Relaxed surfaces of Sn2P2O7 (P-1)

Miller indices refer to the conventional cell with roughly a = 5.3 Å, b = 11.5 Å, c = 11.6 Å, alpha = 102.9°, beta = 99.3°, gamma = 98.9°. A slab's termination, or an adsorbate's site, needn't be the most stable one. Unless it was free, the lattice is the bulk crystal's, which may come from another functional.

A (001) slab (28 O, 8 P and 8 Sn atoms), relaxed in r2SCAN with the first 16 atoms held:
44
Lattice="5.3195 0 0 -1.6013 11.4424 0 0 0 24.9527" pbc="T T F"
O 0.143 6.881 10.2
O -0.128 1.295 10.605
O -0.207 9.361 10.646
P -0.763 7.958 10.768
Sn 1.615 10.583 10.837
O 3.361 3.793 10.882
Sn 4.82 2.854 12.092
O 4.127 7.62 12.194
O 3.243 1.575 12.759
Sn 2.55 6.341 12.861
O 4.01 5.402 14.07
Sn -1.166 10.054 14.116
P 2.814 1.237 14.185
O 2.179 7.899 14.348
O 0.657 11.276 14.307
O 1.907 2.314 14.753
Sn 3.607 1.045 7.635
O 1.842 7.958 7.858
O -1.014 8.577 7.851
O 0.344 1.244 8.125
Sn 0.454 6.454 8.123
O 3.497 3.002 8.469
P 2.984 8.698 8.525
O 2.498 10.145 8.888
O 2.333 5.206 9.035
P 0.909 1.507 9.51
P 2.716 3.837 9.487
O 2.226 0.701 9.64
O 1.286 3.039 9.659
O 3.137 8.001 10
O 4.233 1.193 14.953
O 0.765 6.153 15.291
O -0.176 8.491 15.31
P 1.141 7.686 15.44
P -0.664 5.355 15.465
O -0.28 3.986 15.916
O 3.269 10.49 16.064
P 4.386 0.495 16.428
O 3.874 6.19 16.484
Sn 1.598 2.738 16.831
O 1.705 7.946 16.827
O 3.065 0.619 17.102
O 0.21 1.233 17.094
Sn 3.761 8.146 17.316

A (001) slab (28 O, 8 P and 8 Sn atoms), relaxed in r2SCAN with the first 16 atoms held:
44
Lattice="5.3195 0 0 -1.6013 11.4424 0 0 0 24.9527" pbc="T T F"
O 0.143 6.881 8.95
O -0.128 1.295 9.356
O -0.207 9.361 9.397
P -0.763 7.958 9.519
O 3.361 3.793 9.633
Sn 1.615 10.583 9.587
Sn 4.82 2.854 10.843
O 4.127 7.62 10.945
O 3.243 1.575 11.509
Sn 2.55 6.341 11.612
O 4.01 5.402 12.821
P 2.814 1.237 12.936
Sn -1.166 10.054 12.867
O 2.179 7.899 13.098
O 0.657 11.276 13.057
O 1.907 2.314 13.504
Sn 3.604 1.015 6.391
O 1.848 7.945 6.616
O -1.024 8.636 6.589
O 0.344 1.248 6.875
Sn 0.516 6.399 6.898
O 3.49 2.998 7.218
P 2.98 8.714 7.267
O 2.462 10.154 7.636
O 2.334 5.205 7.795
P 2.716 3.829 8.239
P 0.907 1.508 8.261
O 2.226 0.705 8.393
O 1.282 3.043 8.414
O 3.142 8.013 8.746
O 4.228 1.182 13.709
O 0.768 6.152 14.042
O -0.176 8.489 14.062
P -0.666 5.366 14.216
P 1.144 7.687 14.194
O -0.284 3.989 14.659
O 3.308 10.483 14.818
P 4.39 0.481 15.188
O 3.88 6.197 15.237
Sn 1.535 2.796 15.555
O 1.707 7.949 15.579
O 0.203 1.251 15.839
O 3.074 0.558 15.866
Sn 3.767 8.181 16.063

A (001) slab with H added as an adsorbate (1 H, 28 O, 8 P and 8 Sn atoms, net moment 1 μB), relaxed in r2SCAN with the first 15 atoms held:
45
Lattice="5.3195 0 0 -1.6013 11.4424 0 0 0 24.9527" pbc="T T F"
Sn 3.604 1.015 6.39
O 1.848 7.945 6.615
O -1.024 8.636 6.588
O 0.344 1.248 6.875
Sn 0.516 6.399 6.898
O 3.49 2.998 7.217
P 2.98 8.714 7.267
O 2.462 10.154 7.636
O 2.334 5.205 7.794
P 2.716 3.829 8.239
P 0.907 1.508 8.26
O 2.226 0.705 8.392
O 1.282 3.043 8.413
O 3.142 8.013 8.745
O 0.143 6.881 8.95
O -0.099 1.253 9.375
O 3.385 3.819 9.611
P -0.781 7.931 9.551
O -0.187 9.33 9.562
Sn 1.617 10.534 9.616
Sn 4.754 2.816 10.868
O 4.091 7.506 10.956
O 3.1 1.559 11.37
Sn 2.484 6.277 11.57
P 2.712 1.106 12.782
Sn -1.354 9.945 12.844
O 0.54 11.146 12.792
O 3.89 5.399 12.93
O 2.057 7.81 13.065
O 1.827 2.138 13.465
O 4.133 1.099 13.551
O -0.299 8.414 13.868
P -0.657 5.205 14.207
O 0.647 6.105 14.176
P 0.997 7.702 14.159
O -0.297 3.824 14.584
O 3.157 10.484 14.782
P 4.298 0.469 15.058
O 3.8 5.863 15.433
Sn 1.682 2.501 15.544
O 1.523 7.991 15.543
O 2.944 0.631 15.708
O 0.059 1.26 15.769
H 3.399 5.145 15.951
Sn 3.249 7.916 16.755

A (001) slab with H added as an adsorbate (1 H, 28 O, 8 P and 8 Sn atoms, net moment 1 μB), relaxed in r2SCAN with the first 15 atoms held:
45
Lattice="5.3195 0 0 -1.6013 11.4424 0 0 0 24.9527" pbc="T T F"
Sn 3.604 1.015 6.39
O 1.848 7.945 6.615
O -1.024 8.636 6.588
O 0.344 1.248 6.875
Sn 0.516 6.399 6.898
O 3.49 2.998 7.217
P 2.98 8.714 7.267
O 2.462 10.154 7.636
O 2.334 5.205 7.794
P 2.716 3.829 8.239
P 0.907 1.508 8.26
O 2.226 0.705 8.392
O 1.282 3.043 8.413
O 3.142 8.013 8.745
O 0.143 6.881 8.95
O -0.094 1.258 9.382
P -0.771 7.945 9.537
O -0.171 9.345 9.506
O 3.383 3.797 9.613
Sn 1.624 10.536 9.601
Sn 4.784 2.868 10.884
O 4.116 7.572 10.954
O 3.131 1.716 11.617
Sn 2.6 6.257 11.644
Sn -1.181 10.013 12.694
O 0.724 11.106 12.829
O 4.135 5.466 12.882
P 2.673 1.134 12.95
O 2.142 7.852 13.005
O 1.581 1.973 13.601
O -0.221 8.482 13.701
O 3.967 1.235 13.901
P 1.08 7.834 14.107
P -0.66 5.454 14.313
O 0.739 6.272 14.335
O -0.243 4.04 14.689
O 3.774 10.729 14.68
P 4.508 0.413 15.165
O 3.697 6.07 15.293
O 1.633 8.386 15.411
Sn 1.322 2.922 15.522
H 1.508 10.333 15.748
O 1.648 11.292 15.909
O -0.143 1.447 16.03
Sn 2.969 7.36 16.856

A (001) slab (28 O, 8 P and 8 Sn atoms), relaxed in r2SCAN with the first 15 atoms held:
44
Lattice="5.3195 0 0 -1.6013 11.4424 0 0 0 24.9527" pbc="T T F"
Sn 3.604 1.015 6.39
O 1.848 7.945 6.615
O -1.024 8.636 6.588
O 0.344 1.248 6.875
Sn 0.516 6.399 6.898
O 3.49 2.998 7.217
P 2.98 8.714 7.267
O 2.462 10.154 7.636
O 2.334 5.205 7.794
P 2.716 3.829 8.239
P 0.907 1.508 8.26
O 2.226 0.705 8.392
O 1.282 3.043 8.413
O 3.142 8.013 8.745
O 0.143 6.881 8.95
O -0.097 1.253 9.377
O 3.39 3.824 9.609
P -0.784 7.923 9.558
O -0.197 9.328 9.584
Sn 1.611 10.535 9.61
Sn 4.73 2.811 10.891
O 4.087 7.487 10.959
O 3.047 1.574 11.345
Sn 2.451 6.187 11.47
O 0.453 11.1 12.634
P 2.621 1.068 12.729
Sn 3.92 9.968 12.651
O 1.847 7.926 12.76
O 3.704 5.298 12.932
O 1.698 2.05 13.418
O 4.023 0.975 13.509
O 0.598 6.106 13.822
O -0.405 8.425 13.933
P 0.945 7.654 13.952
P 4.541 5.299 14.215
O -0.33 3.923 14.601
O 3.175 10.373 14.676
P 4.165 0.326 15.023
O 3.901 6.126 15.322
O 1.618 7.898 15.288
Sn 1.373 2.599 15.46
O 2.812 0.33 15.631
O -0.117 1.182 15.717
Sn 3.631 8.184 15.929

A (001) slab (28 O, 8 P and 8 Sn atoms), relaxed in r2SCAN with the first 14 atoms held:
44
Lattice="5.3195 0 0 -1.6013 11.4424 0 0 0 24.9527" pbc="T T F"
O -0.128 1.295 10.605
O -0.207 9.361 10.646
P -0.763 7.958 10.768
Sn 1.615 10.583 10.837
O 3.361 3.793 10.882
Sn 4.82 2.854 12.092
O 4.127 7.62 12.194
O 3.243 1.575 12.759
Sn 2.55 6.341 12.861
O 4.01 5.402 14.07
Sn -1.166 10.054 14.116
P 2.814 1.237 14.185
O 2.179 7.899 14.348
O 0.657 11.276 14.307
Sn 3.603 1.025 7.638
O -1.027 8.622 7.847
O 1.84 7.957 7.869
O 0.341 1.254 8.125
Sn 0.491 6.422 8.111
O 3.485 3.004 8.466
P 2.975 8.718 8.525
O 2.469 10.164 8.883
O 2.325 5.209 9.046
P 0.906 1.51 9.51
P 2.712 3.835 9.489
O 2.225 0.707 9.638
O 1.281 3.044 9.668
O 3.128 8.033 10.009
O 0.102 6.876 10.158
O 1.948 2.318 14.795
O 4.242 1.162 14.944
O 0.77 6.15 15.285
O -0.174 8.488 15.315
P 1.144 7.684 15.443
P -0.661 5.359 15.464
O -0.274 3.985 15.907
O 3.3 10.473 16.069
P 4.395 0.477 16.428
O 3.885 6.191 16.487
Sn 1.559 2.772 16.842
O 1.71 7.941 16.828
O 3.078 0.572 17.106
O 0.21 1.237 17.084
Sn 3.767 8.169 17.315

A (010) slab (28 O, 8 P and 8 Sn atoms), relaxed in r2SCAN with the first 16 atoms held:
44
Lattice="5.3195 0 0 1.6675 11.5798 0 0 0 25.4273" pbc="T T F"
O 3.847 5.706 10.704
P 2.782 4.611 10.776
Sn 5.208 2.267 11.177
O 3.308 3.295 11.312
O 1.46 9.621 11.419
O 1.507 5.012 11.493
O 4.001 11.488 11.724
Sn 3.283 9.671 12.655
Sn 5.821 6.351 12.773
O 5.103 4.535 13.704
O 2.277 11.01 13.934
O 2.324 6.402 14.008
O 4.129 1.147 14.115
Sn 2.229 2.175 14.25
O 5.257 10.316 14.723
P 6.322 11.412 14.652
O 1.544 3.248 7.143
Sn 0.092 0.383 8.127
O 5.645 5.228 8.252
P 1.077 3.896 8.369
Sn 4.35 6.705 8.809
O 1.723 9.875 8.883
O 5.541 2.913 9.237
O 1.803 0.47 9.314
O 2.396 4.326 9.255
O 5.957 7.782 9.872
O 4.767 9.963 9.91
P 6.259 9.264 10.029
O 4.155 0.645 10.06
P 4.478 11.488 10.285
P 4.626 4.534 15.143
O 3.281 3.798 15.367
P 2.845 6.758 15.399
O 4.337 6.059 15.517
O 3.147 8.24 15.555
O 5.633 3.972 16.113
O 5.04 0.116 16.173
O 1.895 1.53 16.191
O 2.061 6.147 16.544
Sn 4.754 9.318 16.618
P 1.04 0.547 17.058
O 3.459 10.795 17.176
Sn 2.025 4.06 17.3
O 0.573 1.195 18.285

A (01-1) slab (56 O, 16 P and 16 Sn atoms), relaxed in r2SCAN with the first 44 atoms held:
88
Lattice="5.3195 0 0 -2.0507 14.6143 0 0 0 32.2473" pbc="T T F"
O 1.539 3.64 12.234
O 3.367 10.698 12.195
O 3.879 4.691 12.262
P -1.065 11.911 12.355
Sn 1.168 1.504 12.51
Sn 3.157 8.625 12.675
P 2.603 4.397 13.029
O 0.331 11.473 13.047
O -1.693 12.977 13.246
O 1.257 9.18 13.55
O 2.078 5.651 13.696
O 5.028 1.853 14.001
O 3.004 3.357 14.199
P 0.732 10.434 14.217
Sn 0.178 6.206 14.572
Sn 2.167 13.327 14.736
P 4.4 2.919 14.891
O -0.544 10.14 14.985
O 1.796 11.19 15.013
O -0.032 4.133 15.051
O 3.052 8.136 16.034
O 3.97 2.318 16.213
O -1.575 13.04 16.15
O 1.251 6.361 16.429
O 1.811 0.441 16.83
Sn 3.77 10.015 16.833
P 2.546 6.992 16.903
O 3.625 5.949 17.138
P -1.146 13.936 17.31
Sn 2.213 2.434 17.435
O 0.274 9.098 17.663
O 2.779 14.596 17.799
O 2.223 7.65 18.341
O -0.591 13.148 18.477
Sn -0.48 5.198 18.705
P 0.829 8.31 18.83
O 3.428 1.683 19.002
P 4.507 0.64 19.237
O -0.077 7.191 19.31
Sn 1.232 12.231 19.307
O 0.483 1.27 19.711
O 3.083 5.314 19.927
O 1.258 9.206 19.99
O 1.95 14.11 20.106
Sn 3.491 2.02 6.972
O 1.639 1.062 7.222
O 4.629 0.105 7.266
O 2.325 5.216 7.516
P 0.682 0.118 7.924
O 3.335 7.548 7.922
O -0.776 13.354 8.173
P 2.585 6.303 8.463
O 1.117 7.016 8.89
Sn 3.409 9.366 8.865
O 3.677 2.152 9.087
O 0.433 0.725 9.404
Sn 0.763 12.626 9.445
O 3.175 5.928 9.832
P 4.321 1.127 10.016
O -0.24 8.825 9.999
O 1.406 14.5 10.187
P 0.834 7.768 10.254
Sn -0.429 4.813 10.409
O 2.146 8.541 10.616
O -0.657 12.523 11.03
O 4.701 1.757 11.341
O 0.42 6.748 11.286
O 3.678 10.833 20.653
O 1.832 3.43 21.029
P 2.781 4.602 21.225
Sn 2.944 8.791 21.307
O 0.391 12.233 21.341
Sn 1.556 1.412 21.565
O 4.226 4.057 21.693
P -0.937 11.538 21.8
O 2.287 5.546 22.321
O 3.545 12.605 22.492
O 5.049 1.898 22.619
O 1.892 9.909 22.649
O -0.554 10.406 22.823
P 4.519 3.251 23.06
Sn 1.64 13.264 23.153
P 0.837 10.171 23.728
O 3.166 3.165 23.767
O 0.199 4.065 23.858
O 1.112 11.607 24.248
Sn 2.035 4.965 24.348
O 0.548 9.116 24.692

A (01-1) slab (84 O, 24 P and 24 Sn atoms), relaxed in r2SCAN with the first 40 atoms held:
132
Lattice="5.3195 0 0 -2.0507 14.6143 0 0 0 41.1414" pbc="T T F"
O 1.811 0.441 16.83
Sn 3.77 10.015 16.833
P 2.546 6.992 16.903
O 3.625 5.949 17.138
P -1.146 13.936 17.31
Sn 2.213 2.434 17.435
O 0.274 9.098 17.663
O 2.779 14.596 17.799
O 2.223 7.65 18.341
O -0.591 13.148 18.477
Sn -0.48 5.198 18.705
P 0.829 8.31 18.83
O 3.428 1.683 19.002
P 4.507 0.64 19.237
O -0.077 7.191 19.31
Sn 1.232 12.231 19.307
O 0.483 1.27 19.711
O 3.083 5.314 19.927
O 1.258 9.206 19.99
O 1.95 14.11 20.106
O 1.766 3.499 21.089
O 3.207 11.056 21.128
P 2.653 4.712 21.249
O 0.227 12.106 21.156
Sn 2.836 8.919 21.404
Sn 1.556 1.426 21.569
O 4.049 4.274 21.941
P -1.049 11.812 21.923
O 2.025 5.778 22.14
O 4.975 1.981 22.444
O -1.574 13.066 22.59
O 1.376 9.269 22.895
P 4.45 3.235 23.111
O -0.648 10.773 23.093
Sn 1.845 13.621 23.466
Sn 0.566 6.128 23.63
P 0.748 10.335 23.785
O 3.175 2.941 23.879
O 0.195 3.991 23.907
O 1.635 11.548 23.945
Sn 3.289 2.544 7.232
O 4.496 0.426 7.472
O 1.423 1.594 7.474
O 2.389 4.806 7.745
O 3.397 7.159 7.936
P 0.557 0.497 8.073
O -0.774 13.771 8.187
P 2.648 5.989 8.606
Sn 3.455 9.086 8.721
O 1.186 6.705 8.943
O 3.587 2.443 9.381
Sn 0.748 12.921 9.353
O 0.317 0.941 9.628
O -0.151 8.642 9.814
O 3.241 5.697 9.981
P 4.206 1.332 10.226
P 0.902 7.621 10.222
O 3.315 0.105 10.322
O 2.224 8.402 10.505
Sn -0.306 4.667 10.609
O -0.661 12.631 10.963
O 0.479 6.72 11.351
O 4.583 1.864 11.607
O 3.504 10.626 11.97
P -1.087 11.937 12.234
O 1.659 3.577 12.374
O 4.014 4.66 12.475
Sn 1.139 1.462 12.601
Sn 3.135 8.645 12.664
O 0.285 11.592 13.025
O 3.457 12.885 13.137
P 2.723 4.308 13.188
O 1.227 9.293 13.385
O 2.185 5.538 13.893
P 0.676 10.495 14.14
O -0.059 1.815 14.305
O 3.123 3.208 14.305
Sn 0.239 6.177 14.566
Sn 2.151 13.344 14.734
O -0.592 10.115 14.891
O 1.727 11.208 14.988
P 4.513 2.898 15.067
O -0.005 4.171 15.187
O 3.047 8.141 16.031
O -1.573 13.041 16.141
O 4.066 2.353 16.406
O 1.238 6.38 16.453
O 1.414 0.956 24.832
O 2.115 5.855 25.105
O 0.322 9.724 25.108
O 2.942 13.739 25.295
Sn 2.153 2.804 25.711
P -1.087 14.415 25.715
O 3.488 7.84 25.802
O 0.031 13.406 25.915
P 2.577 6.721 26.274
Sn 3.92 9.834 26.38
O 3.985 1.869 26.479
O 1.204 7.381 26.813
O 0.657 0.465 27.148
O 3.151 5.909 27.419
Sn 1.183 12.599 27.5
P 4.564 1.093 27.644
O -0.211 9.077 27.97
O 1.633 14.562 28.113
P 0.853 8.033 28.245
Sn -0.386 4.994 28.312
O -0.657 12.762 28.646
O 4.996 1.976 28.805
O 2.13 8.652 28.778
O 0.321 6.885 29.101
O 2.095 3.618 29.572
O 3.453 10.935 29.885
P -0.951 12.145 29.996
Sn 1.371 1.53 30.101
O 4.096 4.988 30.367
O 0.504 11.679 30.517
Sn 3.159 8.98 30.623
P 2.766 4.262 30.771
O -1.482 13.162 31.008
O 0.269 2.587 31.462
O 1.911 5.28 31.508
O 1.313 9.571 31.578
O 3.147 3.08 31.741
P 0.787 10.95 31.934
Sn 0.006 5.91 32.182
P 4.564 2.781 32.582
O -0.57 10.916 32.636
O 1.787 11.808 32.682
Sn -1.708 12.766 33.093
O -0.467 4.177 33.193
O 4.305 1.653 33.473

A (121) slab (112 O, 32 P and 32 Sn atoms), relaxed in r2SCAN with the first 98 atoms held:
176
Lattice="13.5244 0 0 -4.4219 16.1618 0 0 0 30.2832" pbc="T T F"
O 5.215 0.005 11.738
Sn 4.263 4.142 11.795
O 8.139 13.142 11.794
P 2.901 7.852 11.858
O 1.824 13.429 11.922
O 5.987 9.509 12.035
P 4.91 15.087 12.098
Sn 7.971 2.634 12.161
O 7.019 6.771 12.219
O -0.328 9.796 12.163
O 3.584 15.725 12.463
O 6.05 16.141 12.54
O 3.049 1.019 12.647
Sn -0.026 1.464 12.601
P 8.248 5.983 12.611
O 5.228 13.802 12.854
O 8.33 9.651 13.017
O 7.93 4.575 13.07
O 11.098 8.735 13.095
P 6.842 9.949 13.205
P -0.95 9.053 13.326
Sn 1.723 15.075 13.324
O 9.669 2.24 13.369
O 2.761 8.036 13.359
Sn -2.091 12.827 13.371
O 0.392 3.348 13.467
O -1.464 14.833 13.529
O 6.527 11.382 13.591
O 9.093 6.705 13.653
Sn 7.154 13.388 13.749
P 10.435 1 13.794
O 6.724 2.017 13.761
O -0.184 7.814 13.751
Sn 3.341 11.14 13.796
P 2.643 0.104 13.915
O 11.911 1.318 14.025
O 1.555 5.478 14.05
O 1.155 0.403 14.103
O -0.164 12.413 14.266
P 1.238 4.07 14.509
Sn 9.511 8.59 14.519
O 6.436 9.035 14.473
O -0.987 10.074 14.58
O 1.479 10.491 14.657
O 2.466 3.282 14.901
O 9.813 0.258 14.957
Sn 1.515 7.419 14.959
P 0.153 11.129 15.021
O 3.498 0.544 15.085
O 3.239 12.786 15.198
P 6.584 2.202 15.262
Sn 5.222 5.911 15.324
O -3.076 13.073 15.326
O 4.27 10.048 15.382
O 5.258 2.84 15.627
O 7.724 3.257 15.703
O 0.301 4.296 15.81
Sn 10.75 4.741 15.765
P 5.499 9.26 15.774
O 6.901 0.917 16.018
O 5.182 7.852 16.233
O 5.581 12.928 16.18
O 8.35 12.012 16.258
P 4.094 13.226 16.368
Sn 3.396 2.19 16.487
O 6.92 5.517 16.532
O 0.013 11.313 16.522
P 9.826 12.33 16.489
Sn 8.685 16.104 16.534
O 11.168 6.625 16.63
O 0.21 1.948 16.692
O 6.345 9.982 16.817
O 3.779 14.659 16.754
Sn 8.828 0.504 16.912
O 3.976 5.294 16.924
O -2.932 11.091 16.914
P 7.687 4.277 16.958
Sn 0.592 14.417 16.959
P -0.105 3.381 17.078
O 9.163 4.595 17.189
O -1.193 8.755 17.213
O 11.932 3.68 17.267
O -2.913 15.69 17.429
O 3.688 12.312 17.636
P -1.511 7.347 17.672
Sn 6.763 11.867 17.682
O 9.789 13.351 17.743
O -1.269 13.768 17.82
O 7.064 3.534 18.121
O -0.282 6.559 18.065
Sn -1.234 10.696 18.122
O 0.75 3.821 18.249
P -2.595 14.406 18.185
P 3.836 5.479 18.425
O 0.491 16.063 18.361
O 12.122 0.188 18.489
Sn 2.474 9.188 18.488
O 1.522 13.325 18.545
O 2.307 14.025 7.095
O 7.943 11.229 7.558
O 2.417 11.6 8.103
P 2.498 13.146 8.235
Sn 5.958 14.566 8.779
O 9.34 6.263 8.868
P 7.705 11.635 8.937
O 3.901 13.237 8.988
O 2.246 6.187 9.082
Sn 4.285 11.181 9.134
O 6.366 12.408 9.205
O 8.876 12.673 9.429
O 1.413 13.596 9.395
Sn -1.71 14.409 9.44
O 7.79 10.513 10.017
O 7.831 14.891 9.969
P 9.726 6.775 10.174
Sn 0.641 9.532 10.213
O 3.14 0.12 10.303
P 1.696 5.66 10.326
O 0.192 5.312 10.38
O 11.248 6.845 10.496
Sn 6.145 7.909 10.615
O 9.065 8.111 10.618
O 1.191 11.451 10.649
P 8.717 13.819 10.556
O 5.072 14.991 10.613
P 0.964 12.944 10.772
O -3.363 14.279 10.807
Sn 9.615 10.073 10.898
O -0.513 13.346 10.921
O 4.322 2.241 10.961
O 2.46 4.45 10.956
O 2.57 9.13 11.093
P 3.996 0.799 11.347
O 9.179 5.734 11.338
O 1.737 6.812 11.505
O 4.238 7.231 11.49
Sn -1.249 5.619 11.786
Sn 7.986 7.712 18.497
O 2.499 6.1 18.793
O 4.999 6.519 18.778
O 11.082 7.597 18.945
P 2.741 12.531 18.937
O 4.166 4.201 19.19
O 4.277 8.88 19.327
O 2.415 11.09 19.322
Sn 10.646 3.258 19.385
O 2.829 16.147 19.362
P 5.773 0.387 19.511
O 5.678 15.214 19.476
O 5.546 1.879 19.634
O 11.196 5.22 19.665
Sn 0.592 5.422 19.668
O -2.757 14.501 19.67
P 7.123 15.673 19.728
O 9.013 6.485 19.788
O 6.544 8.019 19.903
P 5.041 7.671 19.957
O 3.597 13.211 19.98
Sn 6.096 3.799 20.07
P 10.535 6.555 20.109
O 12.471 2.818 20.266
O 8.009 14.601 20.314
Sn 4.025 15.084 20.843
O 11.385 0.657 20.854
O 0.902 15.896 20.889
O 0.37 0.923 21.078
Sn 2.452 2.149 21.149
O 4.49 7.144 21.202
O 2.836 0.094 21.295
P 12.556 1.695 21.346
O 10.921 7.067 21.415
Sn -3.643 14.926 21.504
P 4.239 0.185 22.048
O 4.319 1.731 22.18
O 12.318 2.102 22.725
O 0.008 15.467 23.188

A (120) slab (112 O, 32 P and 32 Sn atoms), relaxed in r2SCAN with the first 80 atoms held:
176
Lattice="11.6992 0 0 0.4539 16.7496 0 0 0 29.1198" pbc="T T F"
Sn 4.76 14.165 11.607
O 6.978 10.622 11.921
P 5.777 4.942 12.004
Sn 5.795 8.884 12.075
O 4.266 5.066 12.189
O 5.907 15.842 12.196
O 7.279 0.791 12.302
O 6.251 3.531 12.302
P 7.193 12.082 12.272
O 11.187 7.292 12.447
P 11.775 12.942 12.391
O 1.541 13.619 12.443
Sn 11.123 0.136 12.542
O 8.777 5.607 12.548
O 7.696 7.925 12.464
O 11.42 4.371 12.55
P 0.738 3.259 12.663
O 1.951 6.743 12.771
O 5.957 12.796 12.82
P 7.17 16.281 12.928
Sn 8.031 2.654 13.049
O 10.83 13.933 13.043
O 8.187 15.169 13.041
O 6.368 5.921 13.148
O 11.912 11.615 13.128
O 8.42 12.248 13.145
P 7.832 6.598 13.2
O 0.175 1.999 13.289
P 0.715 7.458 13.319
O 1.657 16.009 13.29
O 2.001 3.698 13.395
O 3.642 14.474 13.402
Sn 2.113 10.656 13.516
P 2.131 14.597 13.588
O 0.93 8.918 13.67
Sn 3.148 5.375 13.984
O 5.486 9.39 14.197
O 6.269 0.008 14.409
Sn 9.167 13.843 14.403
O 10.688 16.643 14.451
O 0.428 6.69 14.711
O 8.161 6.804 14.668
Sn 9.683 9.605 14.716
O 1.664 14.058 14.923
Sn 3.548 1.323 15.135
O 6.22 14.53 15.449
P 5.019 8.85 15.532
Sn 5.037 12.792 15.604
O 4.695 3 15.725
O 3.508 8.974 15.717
O 6.521 4.699 15.831
O 5.493 7.439 15.83
P 6.435 15.99 15.801
P 10.563 0.1 15.919
O 0.328 0.777 15.972
O 10.429 11.2 15.975
O 6.938 11.833 15.992
Sn 10.364 4.044 16.07
O 10.662 8.279 16.079
O 8.019 9.515 16.077
P 11.679 7.167 16.192
O 1.193 10.651 16.299
O 5.199 16.704 16.349
P 5.958 3.439 16.456
O 9.618 1.091 16.571
O 6.975 2.327 16.57
Sn 7.273 6.562 16.578
O 5.609 9.829 16.677
P 7.074 10.506 16.729
O 11.153 15.523 16.656
O 7.662 16.156 16.673
O 0.445 3.167 16.818
O 11.116 5.907 16.818
P 11.656 11.366 16.847
O 2.43 1.632 16.931
O 1.243 7.606 16.923
Sn 1.355 14.564 17.044
P 0.919 1.756 17.116
O 11.871 12.826 17.199
Sn 2.39 9.283 17.513
O 7.052 1.576 7.166
Sn 11.048 2.353 7.544
O 0.615 8.645 7.517
O 7.835 9.094 7.678
Sn 5.824 9.984 8.133
O 0.592 0.672 8.282
P 6.56 1.037 8.433
Sn 6.661 5.092 8.554
O 7.866 6.72 8.616
O 5.06 1.193 8.745
O 6.807 11.771 8.729
O 8.451 13.663 8.791
O 7.408 16.315 8.759
O 0.384 3.532 8.922
P 7.926 8.228 8.924
P 0.893 8.977 8.907
O 9.684 1.772 9.031
O 8.452 3.982 8.981
O 2.416 9.593 9.015
Sn 0.441 12.282 9.001
P 1.672 16.419 9.185
O 2.841 3.04 9.363
P 8.003 12.343 9.43
O 1.056 15.107 9.396
O 11.722 10.135 9.541
O 9.162 11.399 9.63
O 7.24 1.877 9.694
P 8.62 2.655 9.704
O 9.217 8.402 9.748
O 6.656 8.689 9.74
Sn 8.974 15.436 9.696
O 2.496 0.032 9.856
P 1.556 3.664 9.876
O 0.917 7.815 9.939
O 2.329 11.949 9.89
O 4.463 10.58 10.066
P 2.964 10.582 10.171
O 1.677 5.097 10.353
Sn 4.012 1.614 10.462
Sn 2.733 6.931 10.468
O 6.221 5.454 10.658
O 11.426 12.767 10.926
O 7.496 12.871 10.893
Sn 9.975 9.903 10.95
Sn 10.416 5.724 11.135
O 1.179 2.78 11.18
O 8.978 2.851 11.172
O 2.444 9.98 11.486
O 4.706 13.468 17.634
O 9.417 3.848 17.947
O 5.517 3.918 17.94
Sn 7.979 0.975 17.985
O 11.353 10.577 18.227
O 7.423 10.681 18.193
Sn 8.874 13.545 18.169
O 0.476 1.245 18.462
Sn 2.684 5.084 18.658
Sn 4.417 16.517 18.652
O 5.019 1.601 18.767
P 4.185 12.866 18.949
O 2.687 12.868 19.054
P 5.14 3.034 19.244
O 4.821 11.499 19.23
O 6.233 15.633 19.18
O 4.2 6.667 19.263
P 9.775 4.043 19.416
O 11.155 4.821 19.426
Sn 9.875 8.011 19.424
O 0.494 14.759 19.38
O 9.632 15.045 19.371
O 9.687 12.049 19.49
O 7.127 13.313 19.578
O 6.094 8.341 19.724
P 10.847 11.105 19.689
O 3.855 3.658 19.757
P 5.478 7.029 19.935
O 9.943 2.716 20.138
O 8.711 4.926 20.088
Sn 6.709 11.165 20.119
O 4.734 13.855 20.104
O 6.312 3.166 20.197
P 6.257 14.47 20.213
P 10.923 15.22 20.195
O 10.398 9.785 20.328
O 1.636 5.506 20.375
O 11.441 7.133 20.361
O 0.343 11.677 20.391
O 10.983 16.728 20.503
Sn 11.734 1.606 20.566
P 11.836 5.661 20.686
O 6.105 6.027 20.838
Sn 1.326 13.463 20.987
O 11.014 14.354 21.442
Sn 7.348 4.345 21.576
O 6.535 14.803 21.602
O 11.343 5.122 21.954
